Relaxed structures: Im-3m Na(110) on P2/c YTaO4(001)

9 cells of Na(110) on 4 of YTaO4(001), with [1-12] along [100]; the film is strained by −0.1% and −0.3% in the plane and +0.4% along its normal. The learned potential PET-MAD placed the film on the substrate, for up to three pairs of terminations. DFT then relaxed up to 6 Å on each side of the interface, with the rest of the substrate held and the rest of the film rigid, and the same atoms of each slab alone.

The interface (Na36O112Ta28Y28), relaxed in r2SCAN+rVV10:
204
Lattice="10.2164 0 0 0 10.8633 0 0 0 43.2" pbc="T T F"
O 0.202 2.719 7.222
O 5.31 2.719 7.222
O 0.202 8.15 7.222
O 5.31 8.15 7.222
O 3.307 0.319 7.393
O 8.415 0.319 7.393
O 3.307 5.75 7.393
O 8.415 5.75 7.393
Ta 4.409 1.507 8.269
Ta 9.517 1.507 8.269
Y 1.83 4.14 8.312
Y 6.938 4.14 8.312
Ta 4.409 6.939 8.269
Ta 9.517 6.939 8.269
Y 1.83 9.572 8.312
Y 6.938 9.572 8.312
O 0.621 0.375 9.021
O 5.729 0.375 9.021
O 0.621 5.806 9.021
O 5.729 5.806 9.021
O 3.093 2.471 9.361
O 8.201 2.471 9.361
O 3.093 7.902 9.361
O 8.201 7.902 9.361
O 0.446 2.992 9.832
O 5.554 2.992 9.832
O 0.446 8.424 9.832
O 5.554 8.424 9.832
O 3.041 5.033 10.086
O 8.149 5.033 10.086
O 3.041 10.465 10.086
O 8.149 10.465 10.086
Y 1.645 1.291 10.912
Y 6.753 1.291 10.912
Ta 4.214 3.819 10.923
Ta 9.322 3.819 10.923
Y 1.645 6.723 10.912
Y 6.753 6.723 10.912
Ta 4.214 9.251 10.923
Ta 9.322 9.251 10.923
O 0.248 5.043 11.73
O 5.357 5.043 11.73
O 0.248 10.475 11.73
O 5.357 10.475 11.73
O 2.868 3.033 12.137
O 7.976 3.033 12.137
O 2.868 8.465 12.137
O 7.976 8.465 12.137
O 0.135 2.419 12.348
O 5.243 2.419 12.348
O 0.135 7.851 12.348
O 5.243 7.851 12.348
O 2.726 0.444 12.764
O 7.834 0.444 12.764
O 2.726 5.876 12.764
O 7.834 5.876 12.764
Ta 3.907 1.658 13.557
Ta 9.016 1.658 13.557
Y 1.353 4.16 13.557
Y 6.462 4.16 13.557
Ta 3.907 7.089 13.557
Ta 9.016 7.089 13.557
Y 1.353 9.592 13.557
Y 6.462 9.592 13.557
O 5.089 0.444 14.35
O 10.197 0.444 14.35
O 5.089 5.876 14.35
O 10.197 5.876 14.35
O 2.576 2.379 14.832
O 7.684 2.379 14.832
O 2.576 7.81 14.832
O 7.684 7.81 14.832
O 4.938 3.053 14.911
O 10.046 3.053 14.911
O 4.938 8.485 14.911
O 10.046 8.485 14.911
O 2.425 4.988 15.394
O 7.533 4.988 15.394
O 2.425 10.419 15.394
O 7.533 10.419 15.394
Y 1.053 1.271 16.186
Y 6.161 1.271 16.186
Ta 3.607 3.774 16.186
Ta 8.715 3.774 16.186
Y 1.053 6.703 16.186
Y 6.161 6.703 16.186
Ta 3.607 9.206 16.186
Ta 8.715 9.206 16.186
O 4.788 4.988 16.979
O 9.896 4.988 16.979
O 4.788 10.419 16.979
O 9.896 10.419 16.979
O 4.637 2.379 17.541
O 9.745 2.379 17.541
O 2.275 3.053 17.461
O 7.384 3.053 17.461
O 4.637 7.81 17.541
O 9.745 7.81 17.541
O 2.275 8.485 17.461
O 7.384 8.485 17.461
O 2.124 0.444 18.023
O 7.232 0.444 18.023
O 2.124 5.876 18.023
O 7.232 5.876 18.023
Ta 3.306 1.658 18.816
Ta 8.414 1.658 18.816
Y 0.752 4.16 18.816
Y 5.86 4.16 18.816
Ta 3.306 7.089 18.816
Ta 8.414 7.089 18.816
Y 0.752 9.592 18.816
Y 5.86 9.592 18.816
O 4.488 0.444 19.608
O 9.596 0.444 19.608
O 4.488 5.876 19.608
O 9.596 5.876 19.608
O 1.976 2.405 20.048
O 7.08 2.409 20.038
O 7.082 7.843 20.045
O 1.973 7.836 20.05
O 4.353 3.049 20.239
O 9.462 3.048 20.222
O 4.352 8.474 20.229
O 9.461 8.481 20.226
O 1.836 5.015 20.659
O 6.94 5.023 20.655
O 1.833 10.442 20.663
O 6.942 10.457 20.656
Y 0.462 1.287 21.444
Y 5.564 1.28 21.449
Ta 8.11 3.801 21.438
Y 0.462 6.713 21.447
Ta 8.108 9.237 21.447
Ta 3.006 3.806 21.459
Y 5.578 6.719 21.45
Ta 3 9.224 21.453
O 4.111 5.078 22.33
O 9.226 5.058 22.307
O 4.136 10.473 22.303
O 9.233 10.488 22.319
O 1.688 2.961 22.592
O 6.785 2.958 22.559
O 1.703 8.383 22.612
O 6.804 8.4 22.589
O 9.235 2.464 22.941
O 9.261 7.891 22.942
O 4.144 2.471 22.971
O 4.17 7.871 22.966
O 1.466 0.381 23.345
O 6.57 0.371 23.372
O 1.441 5.794 23.352
O 6.582 5.823 23.377
Ta 2.818 1.502 24.046
Ta 7.894 1.543 24.042
Y 0.24 4.123 24.043
Ta 2.86 6.857 24.021
Y 0.263 9.562 24.018
Y 5.401 4.12 24.076
Ta 7.953 6.947 24.051
Y 5.349 9.547 24.065
O 3.885 0.301 24.956
O 8.989 0.409 25.019
O 3.866 5.656 25.025
O 9 5.757 24.997
O 7.023 2.725 25.147
O 1.931 2.603 25.232
O 7.118 8.112 25.218
O 2.164 7.989 25.271
Na 7.987 9.886 26.745
Na 0.295 1.505 26.785
Na 2.998 3.933 26.873
Na 3.674 7.127 27.068
Na 4.036 0.178 27.233
Na 9.759 5.428 27.237
Na 6.853 6.972 27.269
Na 0.981 8.577 27.311
Na 6.888 2.923 27.38
Na 5.273 5.195 29.903
Na 5.338 8.898 29.892
Na 8.693 0.483 29.979
Na 1.831 2.816 29.988
Na 1.916 6.386 30.099
Na 8.783 7.74 30.097
Na 1.945 10.13 30.143
Na 5.25 1.643 30.17
Na 8.681 4.092 30.179
Na 3.601 0.438 32.984
Na 0.196 1.645 32.984
Na 7.006 2.852 32.984
Na 3.601 4.059 32.984
Na 0.196 5.266 32.984
Na 7.006 6.473 32.984
Na 3.601 7.68 32.984
Na 0.196 8.887 32.984
Na 7.006 10.094 32.984
Na 8.709 0.442 35.95
Na 5.304 1.649 35.95
Na 1.898 2.856 35.95
Na 8.709 4.063 35.95
Na 5.304 5.27 35.95
Na 1.898 6.477 35.95
Na 8.709 7.684 35.95
Na 5.304 8.891 35.95
Na 1.898 10.098 35.95

The strained slab of Im-3m Na(110) alone (Na36), relaxed in r2SCAN+rVV10:
36
Lattice="10.2164 0 0 0 10.8633 0 0 0 22.4" pbc="T T F"
Na 3.636 0.321 6.809
Na 7.057 2.819 6.785
Na 3.632 3.917 6.849
Na 0.223 5.177 6.785
Na 7.007 6.406 6.807
Na 3.593 7.594 6.779
Na 0.267 8.907 6.816
Na 7.061 10.131 6.814
Na 0.249 1.606 6.882
Na 5.315 8.863 9.649
Na 8.721 0.427 9.74
Na 5.314 1.624 9.713
Na 1.916 2.845 9.742
Na 8.726 4.055 9.718
Na 5.315 5.242 9.707
Na 1.908 6.469 9.69
Na 8.726 7.663 9.689
Na 1.912 10.087 9.733
Na 3.611 0.436 12.656
Na 0.205 1.643 12.656
Na 7.016 2.85 12.656
Na 3.611 4.057 12.656
Na 0.205 5.264 12.656
Na 7.016 6.471 12.656
Na 3.611 7.678 12.656
Na 0.205 8.885 12.656
Na 7.016 10.092 12.656
Na 8.719 0.44 15.621
Na 5.314 1.647 15.621
Na 1.908 2.854 15.621
Na 8.719 4.061 15.621
Na 5.314 5.268 15.621
Na 1.908 6.475 15.621
Na 8.719 7.682 15.621
Na 5.314 8.889 15.621
Na 1.908 10.096 15.621
